Relaxed surfaces of Ba4Si23 (Pm-3n)

Miller indices refer to the conventional cell with roughly a = 10.4 Å. A slab's termination, or an adsorbate's site, needn't be the most stable one. Unless it was free, the lattice is the bulk crystal's, which may come from another functional.

A (110) slab (16 Ba and 92 Si atoms), relaxed in r2SCAN:
108
Lattice="10.3543 0 0 0 14.6432 0 0 0 30.4432" pbc="T T F"
Ba 0 7.26 7.688
Si 1.955 4.665 7.941
Si 8.399 4.665 7.941
Si 3.195 2.716 8.009
Si 7.159 2.716 8.009
Si 1.939 0.908 8.792
Si 8.415 0.908 8.792
Si 3.239 6.461 8.841
Si 7.115 6.461 8.841
Si 5.177 3.057 9.203
Si 0 4.286 9.238
Ba 5.177 9.217 9.281
Ba 0 12.847 9.276
Si 0 1.886 9.782
Si 5.177 5.473 9.808
Si 1.225 9.586 10.016
Si 9.13 9.586 10.016
Si 3.951 12.351 9.984
Si 6.403 12.351 9.984
Si 3.289 14.606 10.516
Si 7.065 14.606 10.516
Si 1.896 7.332 10.618
Si 8.458 7.332 10.618
Si 5.177 1.306 11.022
Si 0 5.975 11.106
Ba 2.584 3.669 11.17
Ba 7.77 3.669 11.17
Si 2.612 10.972 11.484
Si 7.743 10.972 11.484
Si 0 1.421 12.151
Si 5.177 5.896 12.173
Si 1.93 0.022 12.441
Si 8.424 0.022 12.441
Si 3.247 7.278 12.526
Si 7.108 7.278 12.526
Si 3.945 9.529 12.915
Si 6.409 9.529 12.915
Si 1.236 12.412 12.88
Si 9.119 12.412 12.88
Ba 0 9.134 13.217
Ba 5.177 12.84 13.179
Si 5.177 1.82 13.357
Si 0 5.498 13.448
Si 0 3.131 13.897
Si 5.177 4.181 13.903
Si 3.159 0.874 14.327
Si 7.196 0.874 14.327
Si 2.013 6.45 14.406
Si 8.341 6.45 14.406
Si 1.917 11.918 15.144
Si 8.438 11.918 15.144
Si 3.25 10.03 15.173
Si 7.105 10.03 15.173
Ba 0 14.64 15.193
Si 1.928 2.709 15.27
Si 8.427 2.709 15.27
Si 3.261 4.596 15.299
Si 7.094 4.596 15.299
Ba 5.177 7.318 15.251
Si 3.164 13.771 16.037
Si 7.19 13.771 16.037
Si 2.018 8.195 16.117
Si 8.336 8.195 16.117
Si 5.177 10.452 16.547
Si 0 11.503 16.54
Si 5.177 12.819 16.996
Si 0 9.142 17.086
Ba 5.177 1.812 17.227
Ba 0 5.519 17.265
Si 1.232 2.208 17.528
Si 9.122 2.208 17.528
Si 3.941 5.09 17.563
Si 6.413 5.09 17.563
Si 1.931 14.6 17.917
Si 8.424 14.6 17.917
Si 3.247 7.343 18.002
Si 7.107 7.343 18.002
Si 5.177 8.742 18.292
Si 0 13.218 18.27
Si 2.566 3.65 18.96
Si 7.789 3.65 18.96
Ba 2.593 10.99 19.273
Ba 7.761 10.99 19.273
Si 5.177 13.297 19.337
Si 0 8.627 19.421
Si 3.281 0.011 19.826
Si 7.073 0.011 19.826
Si 1.888 7.284 19.927
Si 8.466 7.284 19.927
Si 3.953 2.265 20.427
Si 6.402 2.265 20.427
Si 1.226 5.029 20.459
Si 9.128 5.029 20.459
Si 0 12.795 20.636
Si 5.177 9.208 20.661
Ba 0 1.895 21.162
Ba 5.177 5.525 21.167
Si 0 10.379 21.24
Si 5.177 11.607 21.205
Si 1.938 13.782 21.602
Si 8.416 13.782 21.602
Si 3.238 8.23 21.651
Si 7.116 8.23 21.651
Si 1.982 10.037 22.434
Si 8.373 10.037 22.434
Si 3.222 11.987 22.502
Si 7.132 11.987 22.502
Ba 5.177 14.582 22.755

A (110) slab (16 Ba and 92 Si atoms), relaxed in r2SCAN with the first 44 atoms held:
108
Lattice="10.3543 0 0 0 14.6432 0 0 0 30.0293" pbc="T T F"
Si 3.174 8.209 12.09
Si 7.18 8.209 12.09
Si 2.003 13.756 12.09
Si 8.351 13.756 12.09
Ba 5.177 0 12.977
Si 3.257 2.715 12.977
Si 7.097 2.715 12.977
Si 1.92 4.607 12.977
Si 8.435 4.607 12.977
Ba 0 7.322 12.977
Si 1.92 10.036 12.977
Si 8.435 10.036 12.977
Si 3.257 11.928 12.977
Si 7.097 11.928 12.977
Si 2.003 0.887 13.864
Si 8.351 0.887 13.864
Si 3.174 6.435 13.864
Si 7.18 6.435 13.864
Si 5.177 3.131 14.335
Si 0 4.19 14.335
Si 0 1.83 14.808
Si 5.177 5.491 14.808
Ba 5.177 9.152 14.808
Ba 0 12.813 14.808
Si 1.254 9.566 15.222
Si 9.1 9.566 15.222
Si 3.923 12.399 15.222
Si 6.431 12.399 15.222
Si 3.257 0 15.692
Si 7.097 0 15.692
Si 1.92 7.322 15.692
Si 8.435 7.322 15.692
Si 5.177 1.357 16.109
Si 0 5.964 16.109
Ba 2.589 3.661 16.638
Ba 7.766 3.661 16.638
Si 2.589 10.982 16.638
Si 7.766 10.982 16.638
Si 0 1.357 17.168
Si 5.177 5.964 17.168
Si 1.92 0 17.584
Si 8.435 0 17.584
Si 3.257 7.322 17.584
Si 7.097 7.322 17.584
Si 1.131 2.152 8.141
Si 9.223 2.152 8.141
Si 4.046 5.17 8.141
Si 6.308 5.17 8.141
Si 3.295 7.367 8.284
Si 7.059 7.367 8.284
Si 1.882 14.598 8.284
Si 8.473 14.598 8.284
Ba 2.589 10.982 8.71
Ba 7.766 10.982 8.71
Si 5.177 8.732 8.808
Si 0 13.232 8.808
Si 2.589 3.661 9.232
Si 7.766 3.661 9.232
Si 0 8.844 9.839
Si 5.177 13.121 9.839
Si 1.907 7.38 10.178
Si 8.448 7.38 10.178
Si 3.271 14.585 10.178
Si 7.084 14.585 10.178
Si 3.958 2.23 10.674
Si 6.397 2.23 10.674
Si 1.22 5.092 10.674
Si 9.135 5.092 10.674
Ba 0 1.496 11.073
Ba 5.177 5.825 11.073
Si 5.177 9.198 11.157
Si 0 12.766 11.157
Si 0 10.426 11.623
Si 5.177 11.539 11.623
Si 3.923 9.532 18.07
Si 6.432 9.532 18.07
Si 1.255 12.433 18.07
Si 9.1 12.433 18.07
Si 5.177 1.84 18.426
Si 0 5.482 18.426
Ba 0 9.28 18.715
Ba 5.177 12.685 18.715
Si 0 3.085 18.922
Si 5.177 4.236 18.922
Si 3.119 0.923 19.398
Si 7.235 0.923 19.398
Si 2.058 6.399 19.398
Si 8.297 6.399 19.398
Si 3.289 10.009 20.314
Si 7.065 10.009 20.314
Si 1.888 11.956 20.314
Si 8.466 11.956 20.314
Si 1.874 2.73 20.352
Si 8.48 2.73 20.352
Si 3.303 4.592 20.352
Si 7.051 4.592 20.352
Si 2.036 8.111 21.147
Si 8.318 8.111 21.147
Si 3.141 13.854 21.147
Si 7.213 13.854 21.147
Ba 0 0.159 21.466
Ba 5.177 7.162 21.466
Si 5.177 10.563 21.69
Si 0 11.401 21.69
Ba 5.177 1.674 21.928
Ba 0 5.647 21.928
Si 0 9.022 22.043
Si 5.177 12.943 22.043

A (210) slab (24 Ba and 138 Si atoms), relaxed in r2SCAN with the first 65 atoms held:
162
Lattice="10.3543 0 0 0 23.1529 0 0 0 29.6917" pbc="T T F"
Si 1.92 19.381 12.27
Si 8.435 19.381 12.27
Si 0 20.8 12.305
Ba 2.589 0 12.531
Ba 7.766 0 12.531
Ba 5.177 5.788 12.531
Ba 5.177 11.576 12.531
Ba 5.177 17.365 12.531
Si 0 2.353 12.757
Si 1.92 3.772 12.791
Si 8.435 3.772 12.791
Si 1.254 6.05 13.054
Si 9.1 6.05 13.054
Si 3.257 14.152 13.389
Si 7.097 14.152 13.389
Ba 0 9.261 13.688
Si 2.003 12.137 13.652
Si 8.351 12.137 13.652
Si 5.177 20.838 13.688
Si 5.177 2.018 13.761
Si 3.923 8.738 13.95
Si 6.431 8.738 13.95
Si 1.92 15.947 13.987
Si 8.435 15.947 13.987
Si 3.174 19.644 14.285
Si 7.18 19.644 14.285
Si 0 21.922 14.548
Si 3.257 3.174 14.586
Si 7.097 3.174 14.586
Si 0 1.158 14.846
Si 2.589 6.946 14.846
Si 7.766 6.946 14.846
Si 0 12.734 14.846
Si 5.177 14.118 14.808
Ba 0 18.522 14.846
Si 5.177 22.927 14.883
Si 3.257 10.718 15.106
Si 7.097 10.718 15.106
Si 0 15.123 15.143
Si 3.174 17.4 15.407
Si 7.18 17.4 15.407
Si 3.923 5.154 15.742
Si 6.431 5.154 15.742
Si 1.92 21.098 15.704
Si 8.435 21.098 15.704
Si 5.177 11.874 15.93
Si 2.003 1.754 16.039
Si 8.351 1.754 16.039
Ba 0 4.631 16.004
Si 5.177 16.207 16.004
Si 3.257 22.893 16.303
Si 7.097 22.893 16.303
Si 1.254 7.842 16.638
Si 9.1 7.842 16.638
Si 1.92 10.12 16.901
Si 8.435 10.12 16.901
Si 0 11.539 16.935
Ba 5.177 2.315 17.161
Ba 5.177 8.104 17.161
Ba 2.589 13.892 17.161
Ba 7.766 13.892 17.161
Ba 5.177 19.68 17.161
Si 0 16.244 17.387
Si 1.92 17.664 17.421
Si 8.435 17.664 17.421
Ba 5.178 20.868 7.779
Ba 5.147 3.012 8.132
Ba 7.77 9.336 8.114
Si 8.412 13.178 8.098
Si 10.235 11.681 8.257
Si 9.096 15.477 8.315
Si 1.614 13.134 8.559
Si 1.125 15.33 8.653
Ba 10.199 18.62 8.693
Si 3.28 0.23 8.838
Si 7.058 0.255 8.833
Ba 0.02 4.753 9.07
Si 5.189 11.108 9.086
Si 1.948 21.414 9.056
Si 8.384 21.45 9.067
Si 5.209 6.916 9.157
Si 3.979 18.056 9.249
Si 1.923 2.074 9.342
Si 8.444 2.079 9.329
Si 6.389 18.062 9.282
Si 3.204 5.67 9.586
Si 7.193 5.685 9.63
Si 0.006 8.072 9.895
Si 3.351 12.395 9.897
Si 7.066 12.424 9.881
Si 2.671 16.272 10.196
Si 7.722 16.282 10.184
Si 5.171 0.197 10.307
Si 5.158 9.02 10.345
Si 0.011 10.438 10.31
Si 10.353 22.064 10.289
Si 3.271 20.003 10.473
Si 7.082 20.02 10.483
Si 0.002 1.339 10.556
Si 3.149 3.521 10.788
Si 7.224 3.513 10.78
Si 1.9 7.125 11.03
Si 8.485 7.146 11.063
Si 3.972 14.406 11.066
Si 6.411 14.426 11.072
Ba 10.062 13.808 11.179
Si 5.172 21.143 11.349
Si 5.183 2.349 11.455
Si 2.049 11.049 11.457
Si 8.311 11.014 11.463
Si 3.207 8.974 11.716
Si 7.135 8.977 11.708
Si 1.235 17.104 11.964
Si 9.112 17.119 11.974
Si 1.248 19.93 17.726
Si 9.113 19.934 17.726
Si 3.214 4.91 17.97
Si 7.156 4.915 17.969
Si 8.307 2.84 18.243
Si 2.04 2.869 18.233
Si 5.162 11.512 18.241
Si 5.179 15.924 18.343
Ba 0.09 23.143 18.42
Si 1.867 6.742 18.622
Si 3.963 22.631 18.598
Si 6.396 22.654 18.612
Si 8.451 6.771 18.66
Si 3.137 10.354 18.919
Si 7.181 10.351 18.898
Si 10.349 12.535 19.122
Si 3.277 17.02 19.24
Si 7.079 17.024 19.24
Si 5.204 4.862 19.33
Si 0 3.457 19.397
Si 5.17 13.699 19.383
Si 0.001 14.954 19.383
Si 2.683 20.78 19.487
Si 7.673 20.794 19.483
Si 3.337 1.487 19.759
Si 7.005 1.505 19.798
Si 10.339 5.824 19.791
Si 3.165 8.189 20.069
Si 7.148 8.222 20.108
Si 1.916 11.82 20.326
Si 8.414 11.823 20.3
Si 4.016 19 20.308
Si 6.359 19.004 20.328
Si 5.16 6.967 20.517
Si 5.167 2.802 20.628
Ba 10.332 9.169 20.616
Si 1.95 15.603 20.613
Si 8.409 15.609 20.611
Si 3.264 13.666 20.78
Si 7.085 13.68 20.776
Si 8.702 0.709 21.149
Ba 0.027 18.366 21.06
Si 1.757 0.64 21.214
Si 9.154 21.634 21.185
Si 1.258 21.534 21.318
Si 0.074 2.201 21.433
Ba 2.647 4.825 21.522
Ba 5.22 11.099 21.631

A (211) slab (24 Ba and 138 Si atoms), relaxed in r2SCAN with the first 54 atoms held:
162
Lattice="14.6432 0 0 0 17.9342 0 0 0 27.9693" pbc="T T F"
Si 9.566 2.557 12.127
Si 5.077 11.524 12.127
Ba 7.322 0 12.399
Si 7.322 3.325 12.399
Ba 3.661 4.484 12.399
Si 10.982 4.484 12.399
Si 7.322 5.642 12.399
Ba 7.322 8.967 12.399
Si 7.322 12.292 12.399
Si 3.661 13.451 12.399
Ba 10.982 13.451 12.399
Si 7.322 14.609 12.399
Si 9.566 6.41 12.67
Si 5.077 15.378 12.67
Si 4.19 7.859 13.182
Si 10.453 16.826 13.182
Si 0.887 1.881 13.522
Si 0 4.097 13.491
Si 1.83 7.473 13.456
Ba 12.813 7.473 13.456
Si 13.756 10.848 13.522
Si 0 13.064 13.491
Ba 1.83 16.44 13.456
Si 12.813 16.44 13.456
Si 4.607 1.108 13.966
Si 10.036 1.108 13.966
Si 4.607 10.075 13.966
Si 10.036 10.075 13.966
Si 5.964 6.41 14.207
Si 8.679 15.378 14.207
Si 12.399 4.097 14.306
Si 2.244 13.064 14.306
Si 13.756 0.432 14.546
Si 6.435 2.557 14.478
Si 0.887 9.4 14.546
Si 8.209 11.524 14.478
Si 9.566 7.859 14.719
Si 5.077 16.826 14.719
Si 1.357 5.546 14.818
Si 13.286 14.513 14.818
Si 2.715 1.881 15.058
Si 11.928 1.881 15.058
Si 2.715 10.848 15.058
Si 11.928 10.848 15.058
Si 8.209 1.108 15.502
Si 7.322 7.859 15.534
Si 6.435 10.075 15.502
Si 7.322 16.826 15.534
Si 5.491 4.484 15.569
Ba 9.152 4.484 15.569
Ba 5.491 13.451 15.569
Si 9.152 13.451 15.569
Si 3.131 4.097 15.842
Si 11.512 13.064 15.842
Ba 14.639 6.034 7.707
Ba 0.004 15.002 7.707
Si 2.279 8.671 7.938
Si 12.364 17.638 7.938
Si 14.622 0.389 8.229
Ba 3.233 1.404 8.156
Si 10.942 1.62 8.212
Si 14.561 2.741 8.168
Si 0.022 9.356 8.229
Ba 11.41 10.371 8.156
Si 3.701 10.587 8.212
Si 0.082 11.708 8.168
Si 12.307 3.601 8.435
Si 2.337 12.568 8.435
Ba 8.815 4.14 8.571
Ba 5.828 13.107 8.571
Si 3.05 4.816 8.916
Si 11.594 13.783 8.916
Si 7.273 1.085 9.131
Si 7.37 10.052 9.131
Si 5.412 4.466 9.258
Si 8.117 7.737 9.251
Si 9.231 13.433 9.258
Si 6.526 16.704 9.251
Si 11.962 7.146 9.646
Si 2.681 16.113 9.646
Si 2.668 7.085 9.695
Si 11.975 16.052 9.695
Si 1.307 3.464 9.979
Si 13.336 12.432 9.979
Si 9.513 1.151 10.104
Si 5.13 10.118 10.104
Si 6.384 6.417 10.345
Si 13.769 8.531 10.308
Si 8.26 15.384 10.345
Si 0.875 17.498 10.308
Si 12.351 4.942 10.457
Si 2.292 13.909 10.457
Si 5.939 2.505 10.561
Si 8.704 11.472 10.561
Si 9.994 7.818 10.753
Si 4.562 7.895 10.841
Si 4.649 16.785 10.753
Si 10.081 16.863 10.841
Ba 12.87 1.489 10.931
Ba 1.773 10.456 10.931
Si 14.591 4.904 11.296
Si 0.885 7.066 11.295
Si 0.053 13.871 11.296
Si 13.758 16.033 11.295
Si 1.856 1.525 11.388
Si 12.787 10.492 11.388
Si 4.216 1.082 11.585
Si 10.427 10.049 11.585
Si 12.454 5.527 16.366
Si 2.189 14.494 16.366
Ba 3.626 7.547 16.498
Ba 11.017 16.514 16.498
Si 0.039 6.313 16.63
Si 11.03 7.461 16.623
Si 0.038 8.632 16.644
Si 14.604 15.28 16.63
Si 3.613 16.428 16.623
Si 14.605 17.599 16.644
Ba 0.059 2.968 16.793
Ba 14.584 11.935 16.793
Si 2.223 0.436 16.892
Si 12.42 9.403 16.892
Si 11.557 1.893 17.455
Si 3.087 10.86 17.455
Si 9.191 1.468 17.702
Si 5.452 10.435 17.702
Si 6.455 4.826 17.78
Si 7.345 7.083 17.783
Si 8.189 13.793 17.78
Si 7.298 16.05 17.783
Si 2.863 3.999 18.237
Si 11.781 12.966 18.237
Si 12.061 4.106 18.284
Si 2.582 13.073 18.284
Si 13.278 0.499 18.51
Si 9.635 7.143 18.543
Si 1.365 9.466 18.51
Si 5.008 16.11 18.543
Si 0.995 5.474 18.703
Si 13.648 14.441 18.703
Si 8.214 3.42 18.77
Si 9.957 4.874 18.805
Si 6.429 12.387 18.77
Si 4.686 13.841 18.805
Si 2.292 1.757 18.925
Si 12.352 10.724 18.925
Ba 5.649 1.483 19.032
Ba 8.994 10.45 19.032
Si 5.957 8.516 19.073
Si 8.687 17.483 19.073
Si 4.751 4.774 19.431
Si 9.892 13.741 19.431
Si 4.234 7.037 19.545
Si 10.41 16.004 19.545
Si 1.984 7.457 19.638
Si 12.659 16.424 19.638
Si 0.074 1.857 19.944
Si 13.92 4.173 19.855
Ba 13.101 7.603 19.909
Si 14.569 10.824 19.944
Si 0.723 13.14 19.855
Ba 1.542 16.57 19.909

A (111) slab (16 Ba and 92 Si atoms), relaxed in r2SCAN with the first 45 atoms held:
108
Lattice="14.6432 0 0 7.3216 12.6814 0 0 0 28.428" pbc="T T F"
Si 2.715 1.567 12.333
Si 11.928 1.567 12.333
Si 13.756 3.104 12.333
Si 7.322 9.547 12.333
Si 19.721 10.362 12.333
Si 10.453 11.898 12.333
Si 12.813 5.284 12.719
Ba 16.474 5.284 12.719
Ba 10.982 8.454 12.719
Si 18.304 8.454 12.719
Si 12.813 11.625 12.719
Ba 16.474 11.625 12.719
Si 6.435 1.124 13.106
Si 4.607 2.66 13.106
Si 10.036 2.66 13.106
Si 10.453 5.011 13.106
Si 5.077 6.547 13.106
Si 7.322 7.362 13.106
Si 15.53 2.079 13.782
Si 8.679 10.874 13.782
Si 19.721 12.41 13.782
Si 14.643 8.454 13.878
Ba 7.322 4.227 14.214
Si 0 0 14.55
Si 13.756 6.375 14.646
Si 16.887 8.726 14.646
Si 13.286 10.262 14.646
Si 7.322 1.092 15.322
Si 9.566 1.907 15.322
Si 4.19 3.443 15.322
Si 4.607 5.795 15.322
Si 10.036 5.795 15.322
Si 8.209 7.331 15.322
Ba 3.661 0 15.709
Si 10.982 0 15.709
Si 1.83 3.17 15.709
Ba 12.813 3.17 15.709
Ba 5.491 9.511 15.709
Si 9.152 9.511 15.709
Si 15.53 5.351 16.095
Si 11.928 6.887 16.095
Si 17.358 6.887 16.095
Si 11.512 9.238 16.095
Si 16.887 10.774 16.095
Si 14.643 11.589 16.095
Si 0 0 8.091
Si 2.282 0.403 8.633
Si 13.153 1.775 8.633
Si 6.53 10.503 8.633
Ba 5.615 1.26 9.339
Ba 10.744 4.233 9.339
Si 16.998 6.189 9.298
Ba 5.606 7.188 9.339
Si 11.504 7.548 9.298
Si 15.427 11.626 9.298
Si 9.156 1.095 9.743
Si 3.692 4.205 9.743
Si 9.117 7.382 9.743
Si 14.902 5.374 9.791
Si 11.846 9.77 9.791
Si 17.181 10.219 9.791
Si 11.521 0.747 10.112
Si 2.208 2.33 10.112
Si 14.57 3.114 10.067
Si 8.235 9.604 10.112
Si 19.305 11.061 10.067
Si 10.055 11.188 10.067
Si 7.322 4.227 10.735
Si 13.269 6.662 10.783
Si 16.883 8.161 10.783
Si 13.778 10.54 10.783
Ba 0 0 11.186
Si 14.643 8.454 11.537
Si 8.176 2.156 11.655
Si 5.101 4.523 11.655
Si 8.689 6.002 11.655
Si 5.956 2.458 16.781
Si 9.537 3.929 16.781
Si 6.472 6.295 16.781
Si 0 0 16.865
Ba 14.643 8.454 17.245
Si 12.391 0.257 17.621
Si 1.349 1.822 17.621
Si 8.225 10.602 17.621
Si 7.322 4.227 17.72
Si 12.46 6.092 18.296
Si 17.781 7.745 18.296
Si 13.689 11.526 18.296
Si 14.747 5.285 18.368
Si 11.847 9.949 18.368
Si 17.336 10.129 18.368
Si 5.472 1.063 18.666
Si 10.987 4.208 18.666
Si 5.506 7.411 18.666
Si 3.095 0.854 19.046
Si 12.356 2.253 19.046
Si 6.514 9.574 19.046
Ba 9.112 1.206 19.118
Si 14.609 3.059 19.115
Ba 3.81 4.187 19.118
Ba 9.043 7.289 19.118
Si 19.332 11.123 19.115
Si 9.988 11.181 19.115
Si 16.142 6.698 19.754
Si 12.373 8.034 19.754
Si 15.415 10.631 19.754
Si 14.643 8.454 20.349
Ba 0 0 20.416

A (100) slab (16 Ba and 92 Si atoms), relaxed in r2SCAN:
108
Lattice="10.3543 0 0 0 20.7086 0 0 0 26.1543" pbc="T T F"
Ba 0 0.022 7.739
Si 1.234 3.102 7.859
Si 9.121 3.102 7.859
Ba 5.177 2.512 7.967
Si 2.57 5.144 8.006
Si 7.784 5.144 8.006
Ba 5.177 7.904 8.054
Si 1.125 6.952 8.387
Si 9.229 6.952 8.387
Si 3.235 0.081 9.249
Si 7.119 0.081 9.249
Si 3.242 10.366 9.164
Si 7.113 10.366 9.164
Ba 0 15.151 9.477
Si 1.866 12.24 9.668
Si 8.488 12.24 9.668
Si 3.957 15.556 9.665
Si 6.397 15.556 9.665
Si 1.867 18.875 9.708
Si 8.487 18.875 9.708
Si 1.904 1.939 9.91
Si 8.451 1.939 9.91
Si 1.926 8.555 9.916
Si 8.428 8.555 9.916
Si 3.911 5.203 10.036
Si 6.443 5.203 10.036
Ba 0 4.751 10.541
Si 5.177 0.065 10.648
Si 5.177 10.361 10.599
Si 0 11.601 11.004
Si 3.251 13.644 10.959
Si 7.103 13.644 10.959
Si 3.244 17.453 10.968
Si 7.11 17.453 10.968
Si 0 19.528 11.056
Si 0 1.253 11.184
Si 0 9.152 11.16
Si 3.256 3.284 11.288
Si 7.098 3.284 11.288
Si 3.245 7.142 11.279
Si 7.109 7.142 11.279
Si 5.177 12.433 11.762
Si 5.177 18.683 11.77
Si 5.177 2.072 11.974
Si 5.177 8.349 11.959
Ba 5.177 15.565 12.809
Si 0 13.018 12.934
Si 1.981 14.353 12.867
Si 8.374 14.353 12.867
Si 1.975 16.772 12.915
Si 8.379 16.772 12.915
Ba 2.599 10.407 13.015
Ba 7.755 10.407 13.015
Si 0 18.101 13.017
Ba 2.599 0.053 13.139
Ba 7.755 0.053 13.139
Si 0 7.747 13.137
Si 0 2.664 13.221
Si 1.975 6.418 13.239
Si 8.379 6.418 13.239
Si 1.981 3.998 13.287
Si 8.374 3.998 13.287
Ba 5.177 5.211 13.345
Si 5.177 12.426 14.18
Si 5.177 18.703 14.196
Si 5.177 2.078 14.392
Si 5.177 8.329 14.384
Si 3.256 13.639 14.866
Si 7.098 13.639 14.866
Si 3.245 17.497 14.875
Si 7.109 17.497 14.875
Si 0 11.608 14.971
Si 0 19.507 14.994
Si 0 9.174 15.098
Si 0 1.246 15.15
Si 3.251 3.29 15.195
Si 7.103 3.29 15.195
Si 3.244 7.099 15.187
Si 7.11 7.099 15.187
Si 5.177 10.42 15.506
Si 5.177 0.007 15.555
Ba 0 15.106 15.613
Si 3.911 15.557 16.119
Si 6.443 15.557 16.119
Si 1.904 12.293 16.245
Si 8.451 12.293 16.245
Si 1.926 18.91 16.239
Si 8.428 18.91 16.239
Si 1.867 8.521 16.447
Si 8.487 8.521 16.447
Si 1.866 1.886 16.486
Si 8.488 1.886 16.486
Si 3.957 5.201 16.489
Si 6.397 5.201 16.489
Ba 0 4.797 16.677
Si 3.235 10.435 16.905
Si 7.119 10.435 16.905
Si 3.242 0.012 16.99
Si 7.113 0.012 16.99
Si 1.125 17.306 17.767
Si 9.229 17.306 17.767
Si 2.57 15.498 18.148
Si 7.784 15.498 18.148
Ba 5.177 18.259 18.101
Ba 5.177 12.867 18.188
Si 1.234 13.456 18.295
Si 9.121 13.456 18.295
Ba 0 10.377 18.415
